Relaxed crystal structures

Y5Mg24 (I-43m), relaxed in r2SCAN:
{"group": "I-43m", "cell": {"a": 11.237}, "sites": [["Y", "2a", 0, 0, 0], ["Y", "8c", 0.1887, 0.1887, 0.1887], ["Mg", "24g", 0.0899, 0.0899, 0.719], ["Mg", "24g", 0.1439, 0.1439, 0.4688]]}

SrMg4Ag2 (P42/mnm), relaxed in r2SCAN:
{"group": "P4_2/mnm", "cell": {"a": 8.506, "c": 4.589}, "sites": [["Sr", "2a", 0, 0, 0], ["Mg", "8i", 0.157, 0.5896, 0], ["Ag", "4f", 0.2774, 0.2774, 0]]}

Ba6Mg23 (Fm-3m), relaxed in r2SCAN:
{"group": "Fm-3m", "cell": {"a": 15.192}, "sites": [["Ba", "24e", 0.2878, 0, 0], ["Mg", "4a", 0, 0, 0], ["Mg", "24d", 0, 0.25, 0.25], ["Mg", "32f", 0.1235, 0.1235, 0.1235], ["Mg", "32f", 0.3226, 0.3226, 0.3226]]}

La3Mg7Ir4 (C2/m), relaxed in r2SCAN:
{"group": "C2/m", "cell": {"a": 16.267, "b": 4.243, "c": 10.605, "beta": 124.67}, "sites": [["La", "2a", 0, 0, 0], ["La", "4i", 0.2994, 0, 0.2787], ["Mg", "2c", 0, 0, 0.5], ["Mg", "4i", 0.1703, 0, 0.4277], ["Mg", "4i", 0.32, 0, 0.9923], ["Mg", "4i", 0.4856, 0, 0.713], ["Ir", "4i", 0.1054, 0, 0.807], ["Ir", "4i", 0.3327, 0, 0.7394]]}

La3Mg7Ir4 (C2/m), relaxed in PBEsol:
{"group": "C2/m", "cell": {"a": 16.174, "b": 4.202, "c": 10.553, "beta": 124.6}, "sites": [["La", "2a", 0, 0, 0], ["La", "4i", 0.2991, 0, 0.2779], ["Mg", "2c", 0, 0, 0.5], ["Mg", "4i", 0.1705, 0, 0.4287], ["Mg", "4i", 0.3205, 0, 0.9924], ["Mg", "4i", 0.4855, 0, 0.7127], ["Ir", "4i", 0.107, 0, 0.8066], ["Ir", "4i", 0.3334, 0, 0.7424]]}

Mg7In2 (P-31m), relaxed in r2SCAN:
{"group": "P-31m", "cell": {"a": 5.593, "c": 7.554}, "sites": [["Mg", "1a", 0, 0, 0], ["Mg", "6k", 0.3343, 0, 0.3309], ["In", "2c", "1/3", "2/3", 0]]}

Mg7In2 (C2/m), relaxed in r2SCAN:
{"group": "C2/m", "cell": {"a": 9.991, "b": 4.483, "c": 9.446, "beta": 108.52}, "sites": [["Mg", "2a", 0, 0, 0], ["Mg", "4i", 0.3326, 0, 0.11], ["In", "4i", 0.6662, 0, 0.2239], ["Mg", "4i", -0.0028, 0, 0.3316], ["Mg", "4i", 0.3331, 0, 0.4455]]}

KMg5Sn2 (Immm), relaxed in r2SCAN:
{"group": "Immm", "cell": {"a": 4.621, "b": 8.443, "c": 11.224}, "sites": [["K", "2a", 0, 0, 0], ["Mg", "2d", 0.5, 0, 0.5], ["Mg", "8l", 0, 0.1806, 0.3514], ["Sn", "4j", 0.5, 0, 0.2457]]}

KMg5Sn2 (R-3m), relaxed in r2SCAN:
{"group": "R-3m", "cell": {"a": 4.924, "c": 31.443}, "sites": [["K", "3b", 0, 0, 0.5], ["Mg", "3a", 0, 0, 0], ["Mg", "6c", 0, 0, 0.3705], ["Mg", "6c", 0, 0, 0.2668], ["Sn", "6c", 0, 0, 0.0916]]}

SrMg4Ag2 (I4/mmm), relaxed in r2SCAN:
{"group": "I4/mmm", "cell": {"a": 7.409, "c": 5.792}, "sites": [["Sr", "2a", 0, 0, 0], ["Ag", "4d", 0, 0.5, 0.25], ["Mg", "8h", 0.305, 0.305, 0]]}
